Relaxed structures from a DFT study of these cases:
- a 2-atom Ta cluster on bare Si(100), with buckled dimers (p(2×2))
- a single Ta adatom on bare Si(100), with buckled dimers (p(2×2))
- a 3-atom Ta cluster on bare Si(100), with buckled dimers (p(2×2))
- a 4-atom Ta cluster on bare Si(100), with buckled dimers (p(2×2))
- a 5-atom Ta cluster on bare Si(100), with buckled dimers (p(2×2))
- a 6-atom Ta cluster on bare Si(100), with buckled dimers (p(2×2))

They can include metastable forms and reference structures, such as a clean host or a free molecule. Learned potentials proposed many of the starting structures, and made any amorphous part.

A slab (H16Si56Ta3, net moment 1 μB), relaxed in r2SCAN+rVV10 with the first 32 atoms held:
75
Lattice="10.8715 0 0 0 10.8715 0 0 0 27.7" pbc="T T F"
H 0.814 0.798 2.007
H 6.227 0.815 2
H 1.92 1.904 2.007
H 7.338 1.927 2
H 3.515 3.532 2.007
H 8.969 3.509 2
H 4.622 4.638 2.007
H 10.08 4.621 2
H 6.25 6.233 2.007
H 0.791 6.251 2
H 7.356 7.34 2.007
H 1.903 7.362 2
H 3.533 8.945 2
H 8.951 8.968 2.007
H 4.644 10.056 2
H 10.057 10.074 2.007
Si 0 0 2.928
Si 5.436 0 2.928
Si 2.718 2.718 2.928
Si 8.154 2.718 2.928
Si 0 5.436 2.928
Si 5.436 5.436 2.928
Si 2.718 8.154 2.928
Si 8.154 8.154 2.928
Si 4.077 1.359 4.287
Si 9.513 1.359 4.287
Si 1.359 4.077 4.287
Si 6.795 4.077 4.287
Si 4.077 6.795 4.287
Si 9.513 6.795 4.287
Si 1.359 9.513 4.287
Si 6.795 9.513 4.287
Si 8.158 0.009 5.642
Si 5.45 2.717 5.642
Si 5.428 8.147 5.624
Si 2.708 10.866 5.624
Si 10.839 2.755 5.656
Si 8.187 5.407 5.656
Si 2.692 5.46 5.652
Si 0.029 8.123 5.652
Si 1.349 1.367 6.927
Si 4.084 4.106 6.936
Si 6.801 6.787 6.928
Si 9.544 9.515 6.937
Si 6.889 1.45 7.049
Si 4.021 9.459 6.99
Si 9.527 4.095 7.129
Si 1.32 6.753 7.117
Si 5.436 0 8.191
Si 2.681 2.768 8.224
Si 8.204 8.116 8.228
Si 10.87 0.029 8.265
Si 5.464 5.435 8.266
Si 2.692 8.126 8.49
Si 8.188 2.752 8.57
Si 10.861 5.425 8.611
Si 4.087 1.515 9.603
Si 6.95 9.521 9.606
Si 9.668 1.331 9.796
Si 1.413 3.906 9.846
Si 6.766 4.233 9.794
Si 4.176 6.725 9.757
Si 1.29 9.611 9.753
Si 9.343 6.848 9.851
Ta 4.405 9.846 10.288
Si 3.294 4.851 10.922
Si 10.292 8.731 10.924
Si 2.171 0.592 11.011
Si 6.022 7.612 11.018
Si 5.066 3.192 11.075
Si 8.633 10.499 11.077
Si 0.423 2.256 11.287
Si 7.687 5.86 11.29
Ta 4.455 0.902 12.067
Ta 6.341 9.898 12.063

A slab (H16Si56Ta3, net moment 1 μB), relaxed in r2SCAN+rVV10 with the first 32 atoms held:
75
Lattice="10.8715 0 0 0 10.8715 0 0 0 27.7" pbc="T T F"
H 0.814 0.798 2.007
H 6.227 0.815 2
H 1.92 1.904 2.007
H 7.338 1.927 2
H 3.515 3.532 2.007
H 8.969 3.509 2
H 4.622 4.638 2.007
H 10.08 4.621 2
H 6.25 6.233 2.007
H 0.791 6.251 2
H 7.356 7.34 2.007
H 1.903 7.362 2
H 3.533 8.945 2
H 8.951 8.968 2.007
H 4.644 10.056 2
H 10.057 10.074 2.007
Si 0 0 2.928
Si 5.436 0 2.928
Si 2.718 2.718 2.928
Si 8.154 2.718 2.928
Si 0 5.436 2.928
Si 5.436 5.436 2.928
Si 2.718 8.154 2.928
Si 8.154 8.154 2.928
Si 4.077 1.359 4.287
Si 9.513 1.359 4.287
Si 1.359 4.077 4.287
Si 6.795 4.077 4.287
Si 4.077 6.795 4.287
Si 9.513 6.795 4.287
Si 1.359 9.513 4.287
Si 6.795 9.513 4.287
Si 8.155 0.013 5.62
Si 5.45 2.709 5.634
Si 2.696 5.446 5.635
Si 0.02 8.118 5.639
Si 2.723 10.868 5.644
Si 10.824 2.774 5.661
Si 8.182 5.409 5.662
Si 5.444 8.143 5.652
Si 1.338 1.385 6.919
Si 4.1 4.109 6.924
Si 9.518 9.502 6.904
Si 6.879 1.432 7.018
Si 6.835 6.79 6.968
Si 4.054 9.477 7.021
Si 1.273 6.688 7.068
Si 9.485 4.09 7.158
Si 10.82 0.037 8.212
Si 2.709 2.774 8.241
Si 5.445 5.452 8.288
Si 8.197 8.159 8.288
Si 5.621 10.801 8.274
Si 2.676 8.037 8.355
Si 8.137 2.736 8.588
Si 10.829 5.419 8.633
Si 4.428 1.628 9.514
Si 1.203 9.446 9.602
Si 4.117 6.739 9.732
Si 6.992 9.523 9.744
Si 2.276 0.765 9.806
Si 9.509 1.2 9.794
Si 1.418 3.92 9.858
Si 6.642 4.165 9.891
Si 9.569 7.075 9.917
Ta 3.994 9.744 9.989
Si 7.392 6.347 10.538
Si 3.265 4.888 10.934
Si 0.558 1.945 10.984
Si 5.715 7.974 11.083
Si 4.932 3.182 11.293
Si 10.448 8.855 11.321
Si 8.541 10.493 11.287
Ta 4.008 0.672 11.87
Ta 1.557 10.593 11.908

A slab (H16Si56Ta3, net moment 1 μB), relaxed in r2SCAN+rVV10 with the first 32 atoms held:
75
Lattice="10.8715 0 0 0 10.8715 0 0 0 27.7" pbc="T T F"
H 0.814 0.798 2.007
H 6.227 0.815 2
H 1.92 1.904 2.007
H 7.338 1.927 2
H 3.515 3.532 2.007
H 8.969 3.509 2
H 4.622 4.638 2.007
H 10.08 4.621 2
H 6.25 6.233 2.007
H 0.791 6.251 2
H 7.356 7.34 2.007
H 1.903 7.362 2
H 3.533 8.945 2
H 8.951 8.968 2.007
H 4.644 10.056 2
H 10.057 10.074 2.007
Si 0 0 2.928
Si 5.436 0 2.928
Si 2.718 2.718 2.928
Si 8.154 2.718 2.928
Si 0 5.436 2.928
Si 5.436 5.436 2.928
Si 2.718 8.154 2.928
Si 8.154 8.154 2.928
Si 4.077 1.359 4.287
Si 9.513 1.359 4.287
Si 1.359 4.077 4.287
Si 6.795 4.077 4.287
Si 4.077 6.795 4.287
Si 9.513 6.795 4.287
Si 1.359 9.513 4.287
Si 6.795 9.513 4.287
Si 10.859 2.72 5.637
Si 2.725 5.427 5.636
Si 8.12 5.436 5.641
Si 10.866 8.167 5.624
Si 2.737 10.865 5.649
Si 8.132 0.024 5.655
Si 5.481 2.68 5.657
Si 5.443 8.165 5.652
Si 4.124 4.072 6.944
Si 1.375 1.372 6.959
Si 9.373 3.972 6.993
Si 1.344 6.8 6.963
Si 6.789 6.806 7.01
Si 9.517 9.535 6.952
Si 6.803 1.335 7.128
Si 4.155 9.571 7.054
Si 10.753 5.343 8.208
Si 10.86 0.038 8.279
Si 2.787 2.7 8.271
Si 5.396 5.459 8.34
Si 2.761 8.195 8.326
Si 8.182 8.189 8.309
Si 8.143 2.671 8.57
Si 5.494 10.854 8.585
Si 1.36 4 9.558
Si 1.315 9.561 9.704
Si 4.141 1.517 9.829
Si 6.668 4.085 9.819
Si 4.073 6.771 9.812
Si 9.498 6.872 9.797
Si 9.646 1.287 9.859
Ta 1.3 6.612 9.878
Si 6.905 9.382 9.883
Si 2.105 0.706 10.559
Si 7.413 6.135 10.615
Si 8.894 10.173 10.975
Si 0.492 2.383 11.15
Si 3.356 4.791 11.165
Si 5.776 7.738 11.236
Si 5.081 3.141 11.291
Si 10.777 8.455 11.311
Ta 1.071 4.959 11.95
Ta 2.291 7.224 12.064

A slab (H16Si56Ta3, net moment 1 μB), relaxed in r2SCAN+rVV10 with the first 32 atoms held:
75
Lattice="10.8715 0 0 0 10.8715 0 0 0 27.7" pbc="T T F"
H 0.814 0.798 2.007
H 6.227 0.815 2
H 1.92 1.904 2.007
H 7.338 1.927 2
H 3.515 3.532 2.007
H 8.969 3.509 2
H 4.622 4.638 2.007
H 10.08 4.621 2
H 6.25 6.233 2.007
H 0.791 6.251 2
H 7.356 7.34 2.007
H 1.903 7.362 2
H 3.533 8.945 2
H 8.951 8.968 2.007
H 4.644 10.056 2
H 10.057 10.074 2.007
Si 0 0 2.928
Si 5.436 0 2.928
Si 2.718 2.718 2.928
Si 8.154 2.718 2.928
Si 0 5.436 2.928
Si 5.436 5.436 2.928
Si 2.718 8.154 2.928
Si 8.154 8.154 2.928
Si 4.077 1.359 4.287
Si 9.513 1.359 4.287
Si 1.359 4.077 4.287
Si 6.795 4.077 4.287
Si 4.077 6.795 4.287
Si 9.513 6.795 4.287
Si 1.359 9.513 4.287
Si 6.795 9.513 4.287
Si 8.177 0.006 5.647
Si 2.632 0.086 5.612
Si 5.446 2.738 5.649
Si 2.712 5.413 5.647
Si 5.511 8.079 5.607
Si 10.852 8.143 5.649
Si 0.007 2.712 5.679
Si 8.144 5.446 5.674
Si 4.072 9.517 6.684
Si 6.956 1.516 6.996
Si 4.067 4.065 7.019
Si 9.509 4.081 7.016
Si 1.203 6.634 6.996
Si 9.525 9.523 7.019
Si 1.337 1.381 7.136
Si 6.81 6.78 7.118
Si 5.482 0.065 7.972
Si 2.654 8.107 7.972
Si 5.403 5.376 8.443
Si 8.214 8.188 8.443
Si 2.735 2.78 8.474
Si 8.272 2.797 8.531
Si 10.793 5.318 8.531
Si 10.81 10.855 8.474
Ta 4.09 9.5 9.419
Si 4.149 1.268 9.641
Si 3.965 6.864 9.611
Si 1.451 9.441 9.642
Si 6.726 9.626 9.61
Si 9.599 1.386 9.948
Si 1.333 3.991 9.948
Si 6.761 4.071 9.884
Si 9.52 6.83 9.884
Si 7.62 0.477 11.041
Si 5.899 2.151 11.044
Si 2.241 5.97 11.041
Si 7.475 6.116 10.979
Si 0.568 7.691 11.044
Si 2.481 0.238 11.179
Si 5.659 7.932 11.172
Si 0.617 2.102 11.364
Ta 3.027 8.397 11.603
Ta 5.193 10.563 11.602

A slab (H16Si56Ta3, net moment 1 μB), relaxed in PBEsol with the first 32 atoms held:
75
Lattice="10.8715 0 0 0 10.8715 0 0 0 27.7" pbc="T T F"
H 0.814 0.798 2.007
H 6.227 0.815 2
H 1.92 1.904 2.007
H 7.338 1.927 2
H 3.515 3.532 2.007
H 8.969 3.509 2
H 4.622 4.638 2.007
H 10.08 4.621 2
H 6.25 6.233 2.007
H 0.791 6.251 2
H 7.356 7.34 2.007
H 1.903 7.362 2
H 3.533 8.945 2
H 8.951 8.968 2.007
H 4.644 10.056 2
H 10.057 10.074 2.007
Si 0 0 2.928
Si 5.436 0 2.928
Si 2.718 2.718 2.928
Si 8.154 2.718 2.928
Si 0 5.436 2.928
Si 5.436 5.436 2.928
Si 2.718 8.154 2.928
Si 8.154 8.154 2.928
Si 4.077 1.359 4.287
Si 9.513 1.359 4.287
Si 1.359 4.077 4.287
Si 6.795 4.077 4.287
Si 4.077 6.795 4.287
Si 9.513 6.795 4.287
Si 1.359 9.513 4.287
Si 6.795 9.513 4.287
Si 8.159 0.008 5.64
Si 5.449 2.718 5.639
Si 2.69 5.46 5.648
Si 0.03 8.121 5.648
Si 5.428 8.147 5.619
Si 2.706 10.869 5.62
Si 10.837 2.759 5.652
Si 8.19 5.407 5.652
Si 1.347 1.371 6.921
Si 4.082 4.106 6.932
Si 6.802 6.788 6.921
Si 9.546 9.514 6.932
Si 6.902 1.463 7.039
Si 4.014 9.454 6.977
Si 9.53 4.098 7.125
Si 1.314 6.746 7.109
Si 5.438 0.003 8.152
Si 2.681 2.77 8.223
Si 8.206 8.117 8.223
Si -0.001 0.027 8.255
Si 5.463 5.435 8.255
Si 2.687 8.123 8.463
Si 8.197 2.761 8.568
Si 10.861 5.425 8.613
Si 4.11 1.51 9.569
Si 6.947 9.547 9.57
Si 4.166 6.733 9.726
Si 1.296 9.602 9.726
Si 9.684 1.341 9.782
Si 1.402 3.892 9.848
Si 6.777 4.249 9.783
Si 9.326 6.837 9.848
Ta 4.391 9.827 10.226
Si 3.333 4.812 10.831
Si 10.247 8.768 10.831
Si 2.176 0.578 10.971
Si 6.015 7.611 10.971
Si 5.094 3.182 11.058
Si 8.618 10.531 11.058
Si 0.438 2.231 11.293
Si 7.668 5.873 11.295
Ta 4.459 0.888 12.003
Ta 6.324 9.894 12.004

A slab (H16Si56Ta3, net moment 1 μB), relaxed in rev-vdW-DF2 with the first 32 atoms held:
75
Lattice="10.8715 0 0 0 10.8715 0 0 0 27.7" pbc="T T F"
H 0.814 0.798 2.007
H 6.227 0.815 2
H 1.92 1.904 2.007
H 7.338 1.927 2
H 3.515 3.532 2.007
H 8.969 3.509 2
H 4.622 4.638 2.007
H 10.08 4.621 2
H 6.25 6.233 2.007
H 0.791 6.251 2
H 7.356 7.34 2.007
H 1.903 7.362 2
H 3.533 8.945 2
H 8.951 8.968 2.007
H 4.644 10.056 2
H 10.057 10.074 2.007
Si 0 0 2.928
Si 5.436 0 2.928
Si 2.718 2.718 2.928
Si 8.154 2.718 2.928
Si 0 5.436 2.928
Si 5.436 5.436 2.928
Si 2.718 8.154 2.928
Si 8.154 8.154 2.928
Si 4.077 1.359 4.287
Si 9.513 1.359 4.287
Si 1.359 4.077 4.287
Si 6.795 4.077 4.287
Si 4.077 6.795 4.287
Si 9.513 6.795 4.287
Si 1.359 9.513 4.287
Si 6.795 9.513 4.287
Si 5.429 8.148 5.632
Si 2.707 10.87 5.633
Si 8.158 0.007 5.654
Si 5.447 2.718 5.654
Si 10.839 2.756 5.665
Si 8.187 5.408 5.666
Si 2.692 5.459 5.662
Si 0.028 8.124 5.662
Si 1.348 1.369 6.947
Si 6.8 6.788 6.948
Si 4.082 4.105 6.962
Si 4.021 9.46 7.001
Si 9.545 9.514 6.962
Si 6.892 1.453 7.065
Si 9.527 4.095 7.148
Si 1.319 6.751 7.131
Si 5.436 0 8.217
Si 10.87 0.03 8.295
Si 2.679 2.768 8.263
Si 5.465 5.435 8.296
Si 8.204 8.115 8.263
Si 2.693 8.129 8.501
Si 8.188 2.753 8.598
Si 10.863 5.428 8.64
Si 4.097 1.521 9.643
Si 6.958 9.533 9.644
Si 9.676 1.341 9.833
Si 6.778 4.241 9.833
Si 4.164 6.727 9.783
Si 1.291 9.6 9.782
Si 1.406 3.907 9.896
Si 9.341 6.84 9.897
Ta 4.404 9.841 10.325
Si 3.292 4.859 10.974
Si 10.292 8.729 10.969
Si 2.156 0.573 11.07
Si 5.081 3.202 11.133
Si 6.012 7.59 11.069
Si 8.638 10.519 11.137
Si 0.403 2.27 11.371
Si 7.708 5.836 11.375
Ta 4.453 0.9 12.105
Ta 6.338 9.889 12.105

A slab (H16Si56Ta3, net moment 1 μB), relaxed in PBEsol with the first 32 atoms held:
75
Lattice="10.8715 0 0 0 10.8715 0 0 0 27.7" pbc="T T F"
H 0.814 0.798 2.007
H 6.227 0.815 2
H 1.92 1.904 2.007
H 7.338 1.927 2
H 3.515 3.532 2.007
H 8.969 3.509 2
H 4.622 4.638 2.007
H 10.08 4.621 2
H 6.25 6.233 2.007
H 0.791 6.251 2
H 7.356 7.34 2.007
H 1.903 7.362 2
H 3.533 8.945 2
H 8.951 8.968 2.007
H 4.644 10.056 2
H 10.057 10.074 2.007
Si 0 0 2.928
Si 5.436 0 2.928
Si 2.718 2.718 2.928
Si 8.154 2.718 2.928
Si 0 5.436 2.928
Si 5.436 5.436 2.928
Si 2.718 8.154 2.928
Si 8.154 8.154 2.928
Si 4.077 1.359 4.287
Si 9.513 1.359 4.287
Si 1.359 4.077 4.287
Si 6.795 4.077 4.287
Si 4.077 6.795 4.287
Si 9.513 6.795 4.287
Si 1.359 9.513 4.287
Si 6.795 9.513 4.287
Si 8.148 0.022 5.61
Si 5.447 2.715 5.633
Si 2.69 5.452 5.628
Si 0.019 8.12 5.638
Si 5.447 8.139 5.644
Si 2.725 10.865 5.638
Si 10.821 2.776 5.666
Si 8.188 5.403 5.659
Si 1.357 1.389 6.92
Si 4.116 4.143 6.916
Si 9.509 9.512 6.89
Si 6.892 1.452 7.009
Si 6.846 6.791 6.959
Si 4.047 9.463 6.999
Si 1.252 6.67 7.061
Si 9.48 4.085 7.164
Si 10.813 0.043 8.198
Si 2.736 2.799 8.22
Si 5.638 10.786 8.209
Si 5.455 5.476 8.3
Si 2.681 8.015 8.317
Si 8.206 8.155 8.281
Si 8.124 2.745 8.6
Si 10.82 5.414 8.633
Si 4.486 1.655 9.463
Si 1.196 9.428 9.556
Si 2.308 0.747 9.678
Si 4.134 6.779 9.738
Si 6.964 9.509 9.724
Si 9.509 1.204 9.797
Si 1.431 3.919 9.84
Si 6.617 4.163 9.902
Si 9.582 7.086 9.914
Ta 4.024 9.722 9.899
Si 7.343 6.412 10.423
Si 0.595 1.926 10.944
Si 3.292 4.885 10.89
Si 5.692 8.034 11.15
Si 4.901 3.174 11.307
Si 10.471 8.877 11.314
Si 8.546 10.459 11.254
Ta 4.025 0.643 11.777
Ta 1.582 10.615 11.81

A slab (H16Si56Ta3, net moment 1 μB), relaxed in rev-vdW-DF2 with the first 32 atoms held:
75
Lattice="10.8715 0 0 0 10.8715 0 0 0 27.7" pbc="T T F"
H 0.814 0.798 2.007
H 6.227 0.815 2
H 1.92 1.904 2.007
H 7.338 1.927 2
H 3.515 3.532 2.007
H 8.969 3.509 2
H 4.622 4.638 2.007
H 10.08 4.621 2
H 6.25 6.233 2.007
H 0.791 6.251 2
H 7.356 7.34 2.007
H 1.903 7.362 2
H 3.533 8.945 2
H 8.951 8.968 2.007
H 4.644 10.056 2
H 10.057 10.074 2.007
Si 0 0 2.928
Si 5.436 0 2.928
Si 2.718 2.718 2.928
Si 8.154 2.718 2.928
Si 0 5.436 2.928
Si 5.436 5.436 2.928
Si 2.718 8.154 2.928
Si 8.154 8.154 2.928
Si 4.077 1.359 4.287
Si 9.513 1.359 4.287
Si 1.359 4.077 4.287
Si 6.795 4.077 4.287
Si 4.077 6.795 4.287
Si 9.513 6.795 4.287
Si 1.359 9.513 4.287
Si 6.795 9.513 4.287
Si 8.151 0.017 5.626
Si 5.448 2.712 5.646
Si 2.694 5.45 5.642
Si 10.825 2.772 5.676
Si 8.184 5.408 5.675
Si 0.018 8.12 5.651
Si 5.446 8.14 5.659
Si 2.724 10.867 5.654
Si 1.353 1.389 6.947
Si 4.109 4.13 6.942
Si 9.514 9.509 6.92
Si 6.883 1.438 7.036
Si 6.84 6.793 6.991
Si 4.05 9.467 7.031
Si 1.264 6.681 7.087
Si 9.482 4.086 7.183
Si 10.818 0.037 8.241
Si 2.737 2.786 8.268
Si 5.447 5.469 8.331
Si 8.204 8.159 8.321
Si 5.612 10.801 8.282
Si 2.674 8.032 8.378
Si 8.128 2.737 8.624
Si 10.836 5.405 8.663
Si 4.478 1.676 9.566
Si 1.184 9.438 9.644
Si 2.302 0.756 9.821
Si 9.502 1.197 9.842
Si 4.107 6.743 9.789
Si 6.973 9.51 9.788
Si 1.451 3.927 9.905
Si 6.615 4.15 9.944
Si 9.587 7.073 9.954
Ta 4.028 9.72 10.009
Si 7.383 6.354 10.551
Si 0.559 1.95 11.037
Si 3.252 4.921 11.066
Si 5.708 7.981 11.191
Si 8.516 10.494 11.349
Si 4.926 3.201 11.429
Si 10.46 8.85 11.41
Ta 4.028 0.641 11.898
Ta 1.56 10.616 11.942

A slab (H16Si56Ta4), relaxed in r2SCAN+rVV10 with the first 32 atoms held:
76
Lattice="10.8715 0 0 0 10.8715 0 0 0 27.7" pbc="T T F"
H 0.814 0.798 2.007
H 6.227 0.815 2
H 1.92 1.904 2.007
H 7.338 1.927 2
H 3.515 3.532 2.007
H 8.969 3.509 2
H 4.622 4.638 2.007
H 10.08 4.621 2
H 6.25 6.233 2.007
H 0.791 6.251 2
H 7.356 7.34 2.007
H 1.903 7.362 2
H 3.533 8.945 2
H 8.951 8.968 2.007
H 4.644 10.056 2
H 10.057 10.074 2.007
Si 0 0 2.928
Si 5.436 0 2.928
Si 2.718 2.718 2.928
Si 8.154 2.718 2.928
Si 0 5.436 2.928
Si 5.436 5.436 2.928
Si 2.718 8.154 2.928
Si 8.154 8.154 2.928
Si 4.077 1.359 4.287
Si 9.513 1.359 4.287
Si 1.359 4.077 4.287
Si 6.795 4.077 4.287
Si 4.077 6.795 4.287
Si 9.513 6.795 4.287
Si 1.359 9.513 4.287
Si 6.795 9.513 4.287
Si 8.14 0.013 5.646
Si 5.469 2.693 5.634
Si 2.7 5.434 5.617
Si 8.183 5.407 5.65
Si 0.011 8.133 5.631
Si 10.841 2.753 5.66
Si 5.422 8.188 5.663
Si 2.742 10.852 5.662
Si 1.36 1.36 6.912
Si 4.062 4.054 6.884
Si 6.832 6.825 6.906
Si 9.514 9.501 6.923
Si 1.269 6.683 7.023
Si 6.872 1.433 7.076
Si 9.473 4.062 7.123
Si 4.114 9.549 7.138
Si 5.44 5.437 8.114
Si 10.755 0.117 8.204
Si 2.725 2.708 8.226
Si 2.477 8.2 8.31
Si 8.171 8.163 8.28
Si 5.559 0.155 8.545
Si 8.178 2.727 8.641
Si 10.799 5.399 8.557
Si 4.285 6.782 9.61
Si 1.188 9.699 9.578
Si 1.314 3.818 9.697
Si 6.652 4.282 9.744
Si 4.035 1.568 9.805
Si 7.159 9.685 9.756
Si 9.663 1.269 9.917
Si 9.427 6.928 9.86
Ta 3.888 9.504 10.059
Si 2.901 5.105 10.807
Si 5.959 7.992 10.825
Ta 2.1 7.537 10.923
Si 2.303 0.431 11.035
Si 10.549 8.641 11.14
Si 4.934 3.38 11.181
Si 7.61 5.978 11.178
Si 0.525 2.213 11.344
Si 8.768 10.444 11.408
Ta 5.09 5.882 11.869
Ta 4.021 8.303 12.469

A slab (H16Si56Ta4), relaxed in r2SCAN+rVV10 with the first 32 atoms held:
76
Lattice="10.8715 0 0 0 10.8715 0 0 0 27.7" pbc="T T F"
H 0.814 0.798 2.007
H 6.227 0.815 2
H 1.92 1.904 2.007
H 7.338 1.927 2
H 3.515 3.532 2.007
H 8.969 3.509 2
H 4.622 4.638 2.007
H 10.08 4.621 2
H 6.25 6.233 2.007
H 0.791 6.251 2
H 7.356 7.34 2.007
H 1.903 7.362 2
H 3.533 8.945 2
H 8.951 8.968 2.007
H 4.644 10.056 2
H 10.057 10.074 2.007
Si 0 0 2.928
Si 5.436 0 2.928
Si 2.718 2.718 2.928
Si 8.154 2.718 2.928
Si 0 5.436 2.928
Si 5.436 5.436 2.928
Si 2.718 8.154 2.928
Si 8.154 8.154 2.928
Si 4.077 1.359 4.287
Si 9.513 1.359 4.287
Si 1.359 4.077 4.287
Si 6.795 4.077 4.287
Si 4.077 6.795 4.287
Si 9.513 6.795 4.287
Si 1.359 9.513 4.287
Si 6.795 9.513 4.287
Si 2.719 0.012 5.643
Si 2.725 5.421 5.626
Si 5.444 8.159 5.643
Si 10.861 8.156 5.626
Si 8.123 0.028 5.651
Si 5.468 2.682 5.651
Si 10.838 2.751 5.654
Si 8.183 5.407 5.654
Si 1.351 1.393 6.942
Si 4.091 4.052 6.933
Si 6.824 6.79 6.942
Si 9.492 9.523 6.933
Si 1.301 6.733 6.972
Si 4.14 9.58 7.021
Si 6.82 1.381 7.123
Si 9.467 4.035 7.127
Si 10.792 0.085 8.226
Si 5.521 5.356 8.226
Si 2.706 8.142 8.191
Si 2.735 2.712 8.271
Si 8.148 8.171 8.271
Si 5.458 0.023 8.538
Si 10.863 5.427 8.465
Si 8.139 2.704 8.628
Si 4.205 6.665 9.596
Si 1.23 9.642 9.596
Si 1.479 4.057 9.743
Si 9.493 6.915 9.744
Si 4.043 1.502 9.803
Si 6.938 9.478 9.804
Si 9.53 1.18 9.864
Si 6.616 4.095 9.864
Ta 3.755 9.191 10.318
Ta 1.691 7.127 10.369
Si 0.537 2.217 10.896
Si 7.653 5.972 10.896
Si 2.244 0.526 11.072
Si 3.268 4.896 11.094
Si 5.962 7.679 11.071
Si 10.331 8.704 11.094
Si 4.971 3.113 11.339
Si 8.548 10.407 11.34
Ta 3.709 7.185 12.109
Ta 1.749 9.145 12.109

A slab (H16Si56Ta4), relaxed in r2SCAN+rVV10 with the first 32 atoms held:
76
Lattice="10.8715 0 0 0 10.8715 0 0 0 27.7" pbc="T T F"
H 0.814 0.798 2.007
H 6.227 0.815 2
H 1.92 1.904 2.007
H 7.338 1.927 2
H 3.515 3.532 2.007
H 8.969 3.509 2
H 4.622 4.638 2.007
H 10.08 4.621 2
H 6.25 6.233 2.007
H 0.791 6.251 2
H 7.356 7.34 2.007
H 1.903 7.362 2
H 3.533 8.945 2
H 8.951 8.968 2.007
H 4.644 10.056 2
H 10.057 10.074 2.007
Si 0 0 2.928
Si 5.436 0 2.928
Si 2.718 2.718 2.928
Si 8.154 2.718 2.928
Si 0 5.436 2.928
Si 5.436 5.436 2.928
Si 2.718 8.154 2.928
Si 8.154 8.154 2.928
Si 4.077 1.359 4.287
Si 9.513 1.359 4.287
Si 1.359 4.077 4.287
Si 6.795 4.077 4.287
Si 4.077 6.795 4.287
Si 9.513 6.795 4.287
Si 1.359 9.513 4.287
Si 6.795 9.513 4.287
Si 8.127 0.004 5.627
Si 10.863 2.75 5.627
Si 0.036 8.09 5.646
Si 2.776 10.841 5.645
Si 5.471 2.686 5.65
Si 2.723 5.432 5.662
Si 8.182 5.405 5.651
Si 5.437 8.154 5.662
Si 1.383 1.377 6.879
Si 9.498 9.484 6.881
Si 4.088 4.039 6.957
Si 6.83 6.789 6.959
Si 6.837 1.365 7.083
Si 9.501 4.038 7.084
Si 1.312 6.68 7.096
Si 4.189 9.567 7.093
Si 2.053 8.823 7.697
Si 10.701 0.17 8.092
Si 2.728 2.686 8.264
Si 5.508 5.364 8.259
Si 8.187 8.144 8.269
Si 8.281 2.589 8.537
Si 5.602 0.006 8.563
Si 10.869 5.271 8.558
Si 4.059 6.823 9.291
Si 1.024 9.855 9.595
Si 3.977 1.335 9.719
Si 6.845 4.038 9.678
Si 9.544 6.896 9.722
Si 1.326 3.737 9.815
Ta 1.598 7.335 9.841
Ta 3.545 9.285 9.835
Si 7.136 9.548 9.82
Si 9.671 1.201 9.91
Si 2.914 5.118 10.855
Si 5.746 7.962 10.858
Si 2.225 0.356 11.053
Si 4.838 3.064 11.074
Ta 5.447 5.429 11.11
Si 7.816 6.027 11.074
Si 10.523 8.651 11.053
Si 0.501 2.123 11.389
Si 8.754 10.371 11.393
Ta 3.492 7.368 11.821

A slab (H16Si56Ta4, net moment 2 μB), relaxed in r2SCAN+rVV10 with the first 32 atoms held:
76
Lattice="10.8715 0 0 0 10.8715 0 0 0 27.7" pbc="T T F"
H 0.814 0.798 2.007
H 6.227 0.815 2
H 1.92 1.904 2.007
H 7.338 1.927 2
H 3.515 3.532 2.007
H 8.969 3.509 2
H 4.622 4.638 2.007
H 10.08 4.621 2
H 6.25 6.233 2.007
H 0.791 6.251 2
H 7.356 7.34 2.007
H 1.903 7.362 2
H 3.533 8.945 2
H 8.951 8.968 2.007
H 4.644 10.056 2
H 10.057 10.074 2.007
Si 0 0 2.928
Si 5.436 0 2.928
Si 2.718 2.718 2.928
Si 8.154 2.718 2.928
Si 0 5.436 2.928
Si 5.436 5.436 2.928
Si 2.718 8.154 2.928
Si 8.154 8.154 2.928
Si 4.077 1.359 4.287
Si 9.513 1.359 4.287
Si 1.359 4.077 4.287
Si 6.795 4.077 4.287
Si 4.077 6.795 4.287
Si 9.513 6.795 4.287
Si 1.359 9.513 4.287
Si 6.795 9.513 4.287
Si 5.456 2.676 5.635
Si 10.866 2.74 5.621
Si 8.187 5.428 5.636
Si 2.687 5.471 5.645
Si 5.4 8.188 5.641
Si 0.019 8.143 5.676
Si 2.739 10.845 5.666
Si 8.137 10.864 5.655
Si 1.332 1.362 6.921
Si 4.038 4.035 6.879
Si 6.803 6.812 6.887
Si 9.585 4.125 7.045
Si 9.484 9.492 6.989
Si 6.734 1.278 7.071
Si 1.418 6.856 7.115
Si 4.059 9.482 7.11
Si 5.383 5.457 8.095
Si 2.685 2.718 8.241
Si 8.209 2.658 8.279
Si 8.099 8.125 8.316
Si 0.009 10.863 8.268
Si 0.116 5.472 8.518
Si 2.733 8.192 8.629
Si 5.385 10.801 8.557
Si 6.819 4.209 9.432
Si 3.771 1.263 9.705
Si 9.613 1.38 9.694
Si 9.498 6.902 9.745
Si 1.548 4.036 9.823
Si 4.291 6.65 9.755
Si 6.862 9.406 9.871
Si 1.324 9.758 9.87
Ta 9.238 4.014 10.534
Si 5.043 2.929 10.678
Si 10.286 8.852 10.936
Si 0.405 2.405 11.128
Si 8.538 10.587 11.132
Ta 7.455 2.208 11.205
Si 3.44 4.875 11.15
Si 6.02 7.581 11.215
Si 2.174 0.566 11.392
Ta 6.053 5.005 11.729
Si 8.266 6.284 11.682
Ta 8.193 4.137 12.933
